Relaxed structures from a DFT study of interstitial H in amorphous Ga-Zn oxide (Ga:Zn = 2:1)

They can include metastable forms and reference structures, such as a clean host or a free molecule. Learned potentials proposed many of the starting structures, and made any amorphous part.

A periodic cell (Ga48HO96Zn24, charge +1), relaxed in HSE06:
169
Lattice="12.8389 0 0 0 12.8389 0 0 0 12.8389" pbc="T T T"
O 1.439 3.993 0.066
Zn 9.306 7.831 0.101
O 11.26 10.717 0.153
Ga 12.448 3.96 0.301
Zn 4.419 8.179 0.255
O 11.836 2.183 0.429
O 0.633 12.515 0.371
O 5.202 12.255 0.543
O 4.775 6.303 0.608
O 5.86 9.515 0.6
O 6.931 4.602 0.795
Ga 10.083 1.428 0.891
Zn 3.361 11.316 0.916
O 9.241 12.527 0.919
Zn 2.712 2.801 0.988
O 7.739 7.616 1.302
O 3.168 9.231 1.309
Ga 7.244 2.85 1.363
O 10.796 8.044 1.434
Ga 12.782 0.948 1.479
Ga 11.947 6.626 1.474
O 9.019 2.682 1.732
Ga 1.408 8.825 1.67
Ga 11.346 9.804 1.719
O 11.675 4.816 1.789
Ga 7.394 5.955 2.001
Ga 6.954 9.109 2.034
O 1.321 1.92 2.168
O 3.928 3.797 2.195
Ga 4.396 5.596 2.226
O 0.761 7.12 2.194
O 11.193 0.761 2.441
O 0.221 10.087 2.398
O 7.411 10.887 2.351
Zn 5.785 11.979 2.496
Ga 8.988 11.795 2.596
Zn 10.132 3.999 2.704
O 8.985 5.591 2.834
O 3.863 11.512 2.841
O 6.407 2.376 2.958
O 10.227 10.517 2.974
Zn 3.946 9.506 3.142
O 5.99 5.844 3.161
O 3.331 6.522 3.352
Ga 1.586 6.096 3.513
O 5.737 8.91 3.474
Ga 4.771 2.968 3.63
Ga 1.735 2.509 3.815
O 8.757 0.305 3.888
O 2.194 9.217 3.865
O 1.312 4.349 4.004
Ga 10.491 1.196 4.12
O 3.424 1.711 4.071
O 8.417 8.388 4.139
Ga 0.92 10.561 4.102
O 5.715 0.045 4.195
Ga 9.221 6.723 4.243
Ga 7.123 1.209 4.32
O 10.194 2.969 4.342
Ga 3.6 12.659 4.324
O 10.907 7.451 4.45
O 1.655 12.225 4.429
Zn 10.384 9.404 4.572
Zn 5.112 6.012 4.889
Ga 6.847 8.832 4.946
O 4.88 4.058 5.088
O 0.951 6.739 5.136
O 12.301 10.13 5.195
O 0.701 2.31 5.306
O 11.449 0.311 5.36
Zn 2.41 8.054 5.397
H 8.988 11.247 5.426
Zn 8.861 3.576 5.604
Zn 0.502 0.425 5.679
O 7.3 2.375 5.696
O 8.796 5.626 5.675
Ga 12.063 6.802 5.674
Ga 0.571 4.089 5.764
O 9.564 10.662 5.934
O 6.467 7.328 6.036
O 6.85 10.344 5.99
O 3.803 6.885 6.112
O 3.942 12.127 6.134
O 11.822 5.029 6.195
Zn 5.72 3.269 6.603
Zn 11.013 11.874 6.619
O 1.772 9.31 6.671
Ga 0.025 9.538 6.848
Ga 5.438 11.204 6.823
Ga 7.97 6.624 6.975
O 1.765 4.397 7.108
O 11.926 7.948 7.153
Ga 3.121 5.651 7.272
Zn 5.083 7.921 7.295
O 8.956 8.159 7.306
O 1.233 0.184 7.445
Zn 8.288 10.048 7.36
O 9.535 3.381 7.457
Ga 3.052 0.072 7.572
O 4.67 9.72 7.559
Ga 10.866 4.568 7.809
O 4.337 4.432 7.889
O 3.817 1.634 8.018
O 12.487 10.869 8.021
Zn 2.838 9.787 8.082
O 5.966 12.357 8.158
Ga 10.489 7.807 8.301
O 10.297 12.055 8.336
O 6.482 3.031 8.413
O 7.506 5.636 8.408
Zn 2.867 3.194 8.468
O 2.219 6.553 8.605
Ga 8.282 2.938 8.727
O 12.376 4.107 8.702
Zn 5.552 1.37 8.846
O 10.19 6.057 8.777
O 4.902 6.966 8.963
O 2.778 11.629 9.017
Zn 5.785 4.889 9.052
Ga 0.832 5.402 9.119
Ga 0.895 12.16 9.111
O 7.789 10.486 9.164
O 8.268 1.225 9.485
Ga 11.243 10.86 9.52
Ga 9.922 0.459 9.596
O 10.406 9.172 9.554
Zn 0.068 2.468 9.669
O 11.02 1.916 9.752
Ga 6.539 11.75 9.816
O 1.798 3.961 9.949
O 2.603 9.111 9.894
Ga 8.515 5.869 10.048
O 12.631 6.686 10.005
Ga 3.299 7.397 10.008
O 1.049 0.898 10.117
O 7.796 7.768 10.057
O 8.858 3.986 10.181
Ga 8.663 9.359 10.304
Ga 6.067 7.398 10.365
O 0.031 11.111 10.479
O 5.695 0.637 10.633
Ga 3.427 10.613 10.575
O 5.255 10.73 10.763
O 10.23 11.901 10.788
O 6.509 5.609 10.864
Ga 10.194 2.991 11.01
Ga 11.352 5.992 11.135
O 4.666 8.063 11.232
O 2.401 6.47 11.354
Zn 7.639 1.084 11.452
O 11.492 4.167 11.518
Ga 2.525 4.638 11.547
O 9.633 6.491 11.491
Zn 0.804 7.586 11.594
O 7.559 11.838 11.586
O 4.228 4.022 11.728
Zn 1.858 0.445 11.795
O 9.393 1.73 12.023
O 2.594 11.38 11.988
O 8.871 9.578 12.107
Ga 4.996 1.012 12.327
Ga 0.191 10.909 12.326
Ga 5.588 5.012 12.366
Ga 6.145 10.968 12.416
Ga 9.526 11.327 12.356
O 12.44 6.356 12.588
O 3.281 1.402 12.66
O 0.727 9.144 12.748
O 6.493 1.953 12.824

A periodic cell (Ga48HO96Zn24, charge +1), relaxed in r2SCAN:
169
Lattice="12.8389 0 0 0 12.8389 0 0 0 12.8389" pbc="T T T"
O 1.479 3.986 0.066
Zn 9.329 7.844 0.083
O 11.318 10.732 0.057
Ga 12.479 4.011 0.297
Zn 4.427 8.179 0.258
O 11.883 2.212 0.408
O 0.701 12.531 0.402
O 5.246 12.256 0.539
O 4.777 6.291 0.574
O 5.876 9.516 0.582
O 6.96 4.605 0.788
Ga 10.125 1.414 0.866
Zn 3.417 11.286 0.94
O 9.296 12.49 0.863
Zn 2.719 2.794 1.022
O 7.758 7.628 1.274
Ga 7.274 2.856 1.371
O 10.823 8.078 1.4
O 3.207 9.205 1.355
Ga 12.823 0.983 1.472
Ga 11.955 6.642 1.508
O 9.061 2.688 1.694
Ga 1.441 8.802 1.726
Ga 11.36 9.848 1.684
O 11.704 4.823 1.818
Ga 7.409 5.97 1.992
Ga 6.966 9.11 2.026
O 1.34 1.95 2.206
O 3.959 3.8 2.176
Ga 4.414 5.601 2.204
O 0.774 7.114 2.249
O 0.259 10.138 2.345
O 7.422 10.891 2.326
O 11.211 0.756 2.389
Zn 5.805 11.974 2.498
Ga 9.003 11.791 2.567
Zn 10.148 4.019 2.682
O 9.007 5.602 2.813
O 3.886 11.496 2.85
O 6.429 2.397 2.964
O 10.235 10.511 2.968
O 6.003 5.853 3.152
Zn 3.958 9.48 3.199
O 3.372 6.522 3.367
O 5.75 8.895 3.467
Ga 4.791 2.998 3.637
Ga 1.621 6.111 3.578
O 8.761 0.362 3.795
Ga 1.751 2.503 3.873
O 2.194 9.233 3.907
Ga 10.481 1.245 4.032
O 3.456 1.732 4.092
O 1.341 4.355 4.054
O 8.421 8.37 4.146
Ga 0.941 10.62 4.072
O 5.723 0.041 4.193
Ga 7.131 1.208 4.317
O 10.199 3.009 4.331
Ga 9.237 6.703 4.253
Ga 3.625 12.673 4.322
O 10.924 7.434 4.418
O 1.675 12.288 4.404
Zn 10.317 9.418 4.615
Zn 5.031 6.068 4.853
Ga 6.845 8.793 4.953
O 4.871 4.1 5.094
O 12.309 10.208 5.099
O 11.443 0.337 5.247
O 0.966 6.751 5.193
O 0.711 2.302 5.367
Zn 2.284 8.174 5.542
Zn 8.848 3.565 5.597
Zn 0.458 0.397 5.689
O 7.292 2.373 5.705
O 8.779 5.578 5.664
Ga 12.062 6.831 5.686
Ga 0.552 4.093 5.792
O 6.405 7.272 6.017
O 6.843 10.298 6.004
O 3.729 6.957 6.118
O 3.945 12.109 6.126
O 11.804 5.044 6.209
Zn 10.661 11.879 6.297
O 9.958 10.205 6.351
Zn 5.712 3.294 6.603
O 1.553 9.451 6.752
Ga 12.603 9.718 6.835
Ga 5.431 11.172 6.826
Ga 7.879 6.516 6.966
O 1.743 4.421 7.143
O 11.895 7.984 7.156
Ga 3.116 5.673 7.262
Zn 5.063 7.93 7.298
Zn 8.326 9.993 7.288
O 1.215 0.108 7.431
H 10.281 1.178 7.359
O 8.813 8.029 7.376
O 9.556 3.298 7.465
O 4.584 9.713 7.548
Ga 3.04 0.034 7.564
O 10.169 0.28 7.709
Ga 10.857 4.543 7.819
O 4.327 4.434 7.873
O 3.78 1.619 8.001
Zn 2.747 9.777 8.099
O 12.249 11.007 8.145
Ga 10.417 7.763 8.227
O 5.95 12.347 8.151
O 6.447 2.995 8.419
Zn 2.854 3.189 8.442
O 7.507 5.505 8.413
O 2.226 6.563 8.617
Ga 8.248 2.937 8.741
O 12.379 4.088 8.701
Zn 5.504 1.349 8.844
O 10.202 6.016 8.812
O 4.919 6.95 8.963
O 2.776 11.631 9.047
Zn 5.75 4.858 9.088
Ga 0.835 5.393 9.099
O 7.846 10.507 9.108
Ga 0.868 12.16 9.121
Ga 9.963 0.503 9.527
O 8.269 1.22 9.532
O 10.426 9.027 9.604
Zn 0.127 2.495 9.722
O 11.099 1.904 9.815
Ga 11.451 10.546 9.755
Ga 6.583 11.76 9.79
O 1.796 3.931 9.948
O 2.606 9.104 9.916
O 12.673 6.681 10.03
Ga 3.308 7.39 10.012
O 7.796 7.74 10.047
Ga 8.518 5.84 10.059
O 1.038 0.866 10.151
O 8.863 3.952 10.206
Ga 8.653 9.336 10.257
Ga 6.069 7.39 10.38
O 10.234 11.772 10.475
O 5.699 0.633 10.632
Ga 3.464 10.6 10.579
O 0.197 10.991 10.559
O 5.304 10.729 10.752
O 6.53 5.598 10.864
Ga 10.227 2.984 11.029
Ga 11.359 6.006 11.13
O 4.672 8.084 11.232
Zn 7.649 1.114 11.447
O 2.448 6.442 11.372
O 11.514 4.179 11.508
Ga 2.564 4.607 11.537
O 9.632 6.474 11.511
O 4.279 3.994 11.649
Zn 0.849 7.533 11.633
O 7.625 11.852 11.555
Zn 1.902 0.44 11.803
O 9.453 1.654 11.991
O 2.619 11.34 12.026
O 8.912 9.59 12.056
Ga 9.568 11.348 12.242
Ga 5.016 1.018 12.331
Ga 5.611 4.983 12.361
Ga 0.361 10.877 12.418
Ga 6.202 10.973 12.408
O 12.458 6.317 12.618
O 3.3 1.406 12.68
O 6.519 1.969 12.818
O 0.782 9.08 12.79

A periodic cell (Ga48HO96Zn24, charge +1), relaxed in HSE06:
169
Lattice="12.8389 0 0 0 12.8389 0 0 0 12.8389" pbc="T T T"
O 1.47 3.985 0.064
Zn 9.326 7.848 0.089
O 11.32 10.724 0.063
Ga 12.474 4.005 0.306
Zn 4.437 8.179 0.257
O 11.879 2.213 0.414
O 0.689 12.529 0.392
O 5.243 12.256 0.537
O 4.775 6.291 0.583
O 5.882 9.52 0.577
O 6.949 4.609 0.792
Ga 10.121 1.417 0.866
Zn 3.422 11.284 0.938
O 9.309 12.486 0.854
Zn 2.718 2.789 1.012
O 7.76 7.634 1.291
Ga 7.27 2.861 1.365
O 10.834 8.077 1.398
O 3.204 9.206 1.355
Ga 12.819 0.981 1.465
Ga 11.964 6.645 1.508
O 9.056 2.693 1.681
Ga 1.441 8.805 1.722
Ga 11.366 9.844 1.688
O 11.7 4.832 1.813
Ga 7.402 5.974 1.996
Ga 6.962 9.118 2.025
O 1.338 1.94 2.201
O 3.959 3.794 2.176
Ga 4.413 5.592 2.204
O 0.78 7.117 2.246
O 7.427 10.895 2.314
O 11.212 0.76 2.382
O 0.261 10.127 2.354
Zn 5.809 11.976 2.504
Ga 9.009 11.79 2.557
Zn 10.138 4.025 2.675
O 8.991 5.604 2.824
O 3.892 11.503 2.855
O 6.432 2.402 2.958
O 10.233 10.508 2.962
O 5.995 5.86 3.148
Zn 3.956 9.493 3.195
O 3.366 6.497 3.368
O 5.755 8.913 3.467
Ga 4.791 2.988 3.629
Ga 1.617 6.105 3.572
O 8.765 0.362 3.778
Ga 1.748 2.505 3.86
O 2.202 9.236 3.921
Ga 10.485 1.24 4.027
O 1.329 4.351 4.041
O 3.45 1.731 4.082
Ga 0.945 10.613 4.078
O 5.727 0.063 4.185
O 8.419 8.368 4.165
Ga 7.142 1.214 4.304
O 10.2 3.001 4.317
Ga 9.232 6.707 4.257
Ga 3.623 12.677 4.323
O 10.916 7.431 4.428
O 1.681 12.276 4.409
Zn 10.314 9.425 4.621
Zn 5.021 6.053 4.853
Ga 6.841 8.796 4.953
O 4.887 4.085 5.084
O 12.32 10.211 5.109
O 11.441 0.335 5.243
O 0.953 6.742 5.179
O 0.712 2.304 5.35
Zn 2.272 8.159 5.544
Zn 8.871 3.567 5.599
Zn 0.461 0.403 5.681
O 7.313 2.374 5.689
O 8.774 5.586 5.668
Ga 12.058 6.825 5.685
Ga 0.56 4.09 5.784
O 6.404 7.279 6.016
O 6.833 10.299 6.003
O 3.722 6.94 6.123
O 3.956 12.131 6.129
O 11.816 5.04 6.211
O 9.95 10.226 6.347
Zn 10.662 11.897 6.325
Zn 5.737 3.285 6.588
O 1.541 9.411 6.776
Ga 12.604 9.71 6.838
Ga 5.429 11.175 6.828
Ga 7.878 6.527 6.963
O 1.767 4.398 7.116
O 11.878 7.984 7.145
Ga 3.115 5.661 7.27
Zn 5.052 7.925 7.291
Zn 8.32 10.002 7.284
O 1.219 0.097 7.426
H 10.275 1.198 7.379
O 8.804 8.038 7.386
O 9.571 3.304 7.473
O 4.573 9.712 7.515
Ga 3.038 0.035 7.568
O 10.184 0.303 7.73
Ga 10.87 4.55 7.821
O 4.335 4.433 7.875
O 3.776 1.603 8.04
Zn 2.75 9.779 8.096
O 12.251 11.001 8.145
Ga 10.41 7.769 8.222
O 5.956 12.335 8.159
O 6.465 2.989 8.407
Zn 2.859 3.193 8.431
O 7.505 5.526 8.414
O 2.222 6.544 8.623
Ga 8.262 2.938 8.742
O 12.391 4.101 8.702
Zn 5.516 1.343 8.848
O 10.197 6.023 8.791
O 4.909 6.956 8.96
O 2.768 11.624 9.043
Zn 5.763 4.847 9.079
Ga 0.833 5.398 9.133
O 7.842 10.499 9.116
Ga 0.867 12.157 9.115
Ga 9.973 0.516 9.546
O 8.285 1.233 9.54
O 10.422 9.036 9.593
Zn 0.124 2.494 9.725
Ga 11.446 10.551 9.749
O 11.098 1.92 9.835
Ga 6.579 11.745 9.797
O 2.621 9.101 9.913
O 1.796 3.931 9.953
Ga 8.526 5.849 10.048
O 12.662 6.68 10.043
Ga 3.31 7.387 10.011
O 1.03 0.857 10.144
O 7.789 7.736 10.063
O 8.866 3.964 10.201
Ga 8.652 9.328 10.254
Ga 6.064 7.373 10.371
O 10.241 11.78 10.479
O 5.709 0.626 10.638
Ga 3.455 10.603 10.576
O 0.189 10.99 10.555
O 5.292 10.732 10.756
O 6.516 5.59 10.861
Ga 10.217 2.997 11.038
Ga 11.359 6.01 11.151
O 4.676 8.067 11.232
O 2.441 6.437 11.359
Zn 7.651 1.103 11.452
O 11.498 4.188 11.531
Ga 2.558 4.606 11.541
O 9.634 6.484 11.501
Zn 0.849 7.535 11.639
O 7.62 11.839 11.555
O 4.266 3.999 11.679
Zn 1.902 0.432 11.796
O 9.451 1.663 11.995
O 8.927 9.589 12.045
O 2.621 11.34 12.022
Ga 9.576 11.341 12.241
Ga 5.019 1.015 12.33
Ga 5.603 4.991 12.364
Ga 0.349 10.878 12.412
Ga 6.194 10.978 12.405
O 12.461 6.325 12.623
O 3.305 1.405 12.664
O 6.519 1.959 12.825
O 0.786 9.09 12.791

A periodic cell (Ga48HO96Zn24, charge +1), relaxed in r2SCAN:
169
Lattice="12.8389 0 0 0 12.8389 0 0 0 12.8389" pbc="T T T"
Zn 9.257 7.819 0.043
O 1.46 4.001 0.066
O 11.222 10.749 0.171
Ga 12.464 3.963 0.275
Zn 4.472 8.208 0.289
O 11.857 2.182 0.407
O 0.734 12.512 0.447
O 4.763 6.304 0.603
O 5.223 12.26 0.551
O 5.878 9.548 0.695
O 6.904 4.57 0.796
Ga 10.092 1.419 0.89
Zn 3.372 11.342 0.903
O 9.234 12.529 0.924
Zn 2.724 2.796 0.978
O 7.675 7.591 1.212
Ga 7.241 2.817 1.332
O 3.173 9.287 1.291
Ga 11.934 6.654 1.416
O 10.732 8.032 1.402
Ga 12.823 0.969 1.479
O 11.688 4.838 1.75
Ga 1.407 8.842 1.669
Ga 11.277 9.781 1.719
O 9.01 2.672 1.751
Ga 7.366 5.952 1.969
Ga 7.021 9.072 2.129
O 1.352 1.947 2.184
O 3.924 3.779 2.204
Ga 4.377 5.591 2.22
O 0.746 7.13 2.162
O 11.239 0.77 2.431
O 0.161 10.077 2.372
O 7.423 10.891 2.428
Zn 5.794 11.963 2.456
Zn 10.133 4.055 2.638
Ga 9.01 11.805 2.627
O 8.977 5.619 2.78
O 6.348 2.236 2.912
O 3.892 11.595 2.892
O 10.215 10.507 3.005
Zn 3.918 9.53 3.129
O 5.978 5.813 3.162
O 3.303 6.527 3.335
Ga 1.55 6.088 3.479
O 5.654 8.905 3.469
Ga 4.759 2.942 3.634
O 8.865 0.421 3.807
Ga 1.741 2.507 3.848
O 2.146 9.241 3.796
O 8.22 8.381 3.941
O 1.316 4.344 4.019
Ga 10.55 1.31 4.071
O 3.435 1.643 4.09
Ga 0.817 10.534 4.08
Ga 9.164 6.789 4.172
Ga 7.327 1.344 4.277
O 10.245 3.082 4.297
Ga 3.285 12.598 4.339
O 6.143 12.722 4.3
O 10.826 7.541 4.432
O 1.455 12.253 4.392
Zn 10.341 9.503 4.684
H 6.541 11.962 4.772
Zn 5.095 6.009 4.877
Ga 6.753 8.826 4.947
O 4.861 4.037 5.086
O 0.897 6.763 5.081
O 12.253 10.204 5.219
Zn 2.39 8.048 5.337
O 11.339 0.478 5.446
O 0.726 2.303 5.354
Zn 8.929 3.685 5.576
O 8.755 5.678 5.61
Ga 12.003 6.83 5.619
O 7.353 2.494 5.654
Zn 0.354 0.435 5.782
Ga 0.547 4.103 5.774
O 6.671 10.374 5.94
O 6.406 7.323 6.039
O 9.538 10.542 6.042
O 3.775 6.878 6.08
O 3.879 12.123 6.082
O 11.793 5.051 6.171
O 1.764 9.355 6.546
Zn 10.577 11.982 6.461
Zn 5.733 3.304 6.611
Ga 12.835 9.568 6.838
Ga 5.279 11.123 6.909
Ga 7.918 6.602 6.963
O 1.739 4.431 7.126
O 11.899 7.953 7.107
Ga 3.128 5.653 7.272
Zn 5.023 7.917 7.305
O 8.869 8.133 7.286
Zn 8.23 10.07 7.28
O 1.194 0.095 7.441
O 9.553 3.393 7.429
Ga 3.013 0.054 7.578
O 4.524 9.672 7.679
Ga 10.869 4.591 7.812
O 4.342 4.419 7.886
O 3.781 1.638 7.962
Zn 2.614 9.71 8.137
Ga 10.439 7.84 8.229
O 5.87 12.338 8.153
O 10.89 12.232 8.322
O 6.489 2.991 8.402
O 7.496 5.58 8.386
O 0 10.506 8.364
Zn 2.852 3.185 8.481
O 2.248 6.587 8.601
Ga 8.304 2.905 8.695
O 12.379 4.116 8.692
Zn 5.499 1.366 8.812
O 10.185 6.08 8.768
O 4.921 6.949 8.977
O 2.797 11.615 9.022
Zn 5.778 4.875 9.076
Ga 0.839 5.425 9.076
O 7.781 10.527 9.1
Ga 0.891 12.145 9.152
O 8.363 1.164 9.408
O 10.405 9.18 9.51
Ga 11.363 10.812 9.535
Ga 10.055 0.446 9.553
Zn 0.116 2.486 9.67
O 11.09 1.931 9.815
Ga 6.537 11.762 9.804
O 1.801 3.984 9.938
Ga 8.529 5.863 10.016
O 12.655 6.717 9.964
Ga 3.331 7.396 10.032
O 7.821 7.786 10.009
O 2.574 9.096 9.968
O 1.167 0.95 10.073
O 8.864 3.964 10.155
Ga 8.674 9.406 10.25
Ga 6.101 7.419 10.366
O 5.721 0.644 10.595
Ga 3.465 10.61 10.558
O 12.827 11.329 10.639
O 10.111 11.787 10.668
O 5.298 10.705 10.771
O 6.538 5.617 10.861
Ga 10.211 3.009 11.017
Ga 11.367 6.029 11.094
O 4.703 8.071 11.257
Zn 7.679 1.079 11.389
O 2.415 6.486 11.373
O 11.506 4.2 11.507
Ga 2.533 4.656 11.539
O 9.63 6.472 11.474
Zn 0.829 7.646 11.544
O 7.563 11.856 11.596
O 4.242 4.028 11.676
Zn 1.885 0.44 11.769
O 9.398 1.739 12.025
O 2.667 11.423 11.967
O 8.833 9.577 12.077
Ga 5.014 1.003 12.302
Ga 5.588 5.02 12.35
Ga 9.494 11.336 12.329
Ga 0.175 10.94 12.418
Ga 6.179 10.94 12.433
O 12.458 6.418 12.539
O 3.304 1.406 12.658
O 0.73 9.171 12.745
O 6.519 1.946 12.768

A periodic cell (Ga48HO96Zn24, charge +1), relaxed in HSE06:
169
Lattice="12.8389 0 0 0 12.8389 0 0 0 12.8389" pbc="T T T"
O 1.45 3.995 0.061
Zn 9.257 7.825 0.052
O 11.224 10.734 0.176
Ga 12.459 3.966 0.284
Zn 4.486 8.205 0.289
O 11.85 2.19 0.413
O 0.709 12.514 0.427
O 4.757 6.298 0.607
O 5.22 12.25 0.55
O 5.888 9.544 0.695
O 6.892 4.568 0.802
Ga 10.088 1.423 0.891
Zn 3.379 11.335 0.898
O 9.252 12.525 0.918
Zn 2.725 2.789 0.965
O 7.676 7.59 1.222
Ga 7.235 2.817 1.333
O 3.171 9.287 1.292
Ga 11.942 6.656 1.424
O 10.746 8.033 1.404
Ga 12.818 0.972 1.466
O 9.004 2.675 1.743
Ga 1.409 8.841 1.66
Ga 11.288 9.779 1.727
O 11.687 4.845 1.753
Ga 7.361 5.952 1.971
Ga 7.024 9.071 2.137
O 1.353 1.933 2.175
O 3.927 3.768 2.202
Ga 4.378 5.577 2.216
O 0.755 7.131 2.161
O 11.241 0.781 2.424
O 0.173 10.07 2.373
O 7.435 10.891 2.408
Zn 5.801 11.952 2.461
Zn 10.122 4.061 2.638
Ga 9.018 11.803 2.618
O 8.966 5.624 2.788
O 6.351 2.234 2.916
O 3.899 11.602 2.901
O 10.219 10.506 3.003
Zn 3.915 9.543 3.126
O 5.971 5.82 3.154
O 3.302 6.496 3.338
Ga 1.549 6.082 3.475
O 5.656 8.929 3.471
Ga 4.758 2.934 3.629
O 8.871 0.419 3.794
Ga 1.737 2.508 3.832
O 2.159 9.235 3.811
O 8.201 8.378 3.934
O 1.307 4.34 4.002
Ga 10.554 1.307 4.064
O 3.428 1.644 4.084
Ga 0.833 10.522 4.079
Ga 9.154 6.799 4.175
Ga 7.337 1.34 4.271
O 10.242 3.074 4.289
Ga 3.286 12.602 4.343
O 6.163 12.716 4.3
O 1.467 12.237 4.396
O 10.81 7.543 4.451
Zn 10.371 9.53 4.699
H 6.555 11.958 4.771
Zn 5.074 6.002 4.868
Ga 6.749 8.834 4.947
O 4.881 4.025 5.075
O 0.884 6.752 5.068
O 12.28 10.177 5.211
O 0.715 2.305 5.327
Zn 2.37 8.033 5.35
O 11.341 0.469 5.432
O 7.372 2.486 5.645
Zn 8.944 3.686 5.582
O 8.742 5.686 5.608
Ga 11.997 6.829 5.62
Zn 0.359 0.439 5.772
Ga 0.552 4.1 5.76
O 6.683 10.391 5.928
O 6.403 7.335 6.035
O 3.766 6.866 6.085
O 9.582 10.541 6.087
O 3.891 12.146 6.086
O 11.804 5.05 6.171
Zn 10.552 12.03 6.498
Zn 5.756 3.296 6.598
O 1.749 9.32 6.575
Ga 12.829 9.562 6.842
Ga 5.294 11.141 6.898
Ga 7.911 6.609 6.956
O 1.768 4.397 7.088
O 11.887 7.953 7.104
Ga 3.123 5.64 7.273
Zn 5.013 7.909 7.3
O 8.852 8.136 7.293
Zn 8.227 10.076 7.277
O 1.202 0.101 7.435
O 9.562 3.41 7.44
Ga 3.014 0.058 7.584
O 4.534 9.679 7.631
Ga 10.882 4.604 7.814
O 4.35 4.421 7.881
O 3.784 1.625 8
Zn 2.644 9.726 8.123
Ga 10.427 7.853 8.219
O 5.881 12.332 8.16
O 12.802 10.543 8.335
O 10.879 12.271 8.35
O 6.504 2.99 8.394
O 7.494 5.601 8.387
Zn 2.854 3.192 8.456
O 2.241 6.563 8.601
Ga 8.315 2.915 8.702
O 12.394 4.135 8.689
Zn 5.515 1.362 8.822
O 10.182 6.093 8.751
O 4.91 6.955 8.976
O 2.788 11.612 9.016
Zn 5.788 4.868 9.067
Ga 0.839 5.432 9.115
O 7.774 10.52 9.108
Ga 0.88 12.141 9.137
O 8.374 1.186 9.424
O 10.392 9.196 9.494
Ga 11.347 10.828 9.531
Ga 10.06 0.472 9.59
Zn 0.11 2.489 9.675
O 11.082 1.962 9.832
Ga 6.529 11.748 9.812
O 1.801 3.977 9.939
Ga 8.54 5.878 10.002
O 12.646 6.717 9.984
Ga 3.329 7.393 10.029
O 7.81 7.781 10.026
O 2.591 9.093 9.952
O 1.14 0.933 10.069
O 8.863 3.984 10.156
Ga 8.667 9.398 10.248
Ga 6.091 7.4 10.364
O 5.728 0.635 10.604
Ga 3.454 10.611 10.557
O 12.828 11.298 10.624
O 10.122 11.807 10.687
O 5.284 10.706 10.777
O 6.515 5.606 10.86
Ga 10.196 3.029 11.03
Ga 11.365 6.037 11.116
O 4.701 8.057 11.256
Zn 7.679 1.067 11.401
O 2.407 6.474 11.354
O 11.489 4.214 11.529
Ga 2.527 4.648 11.539
O 9.631 6.486 11.465
Zn 0.828 7.641 11.553
O 7.557 11.841 11.598
O 4.227 4.023 11.711
Zn 1.882 0.429 11.759
O 9.396 1.75 12.03
O 2.663 11.416 11.965
O 8.847 9.577 12.067
Ga 5.016 0.993 12.304
Ga 9.503 11.327 12.331
Ga 5.579 5.019 12.353
Ga 0.164 10.937 12.407
Ga 6.173 10.936 12.433
O 3.307 1.395 12.646
O 12.46 6.419 12.551
O 0.736 9.175 12.744
O 6.515 1.929 12.784
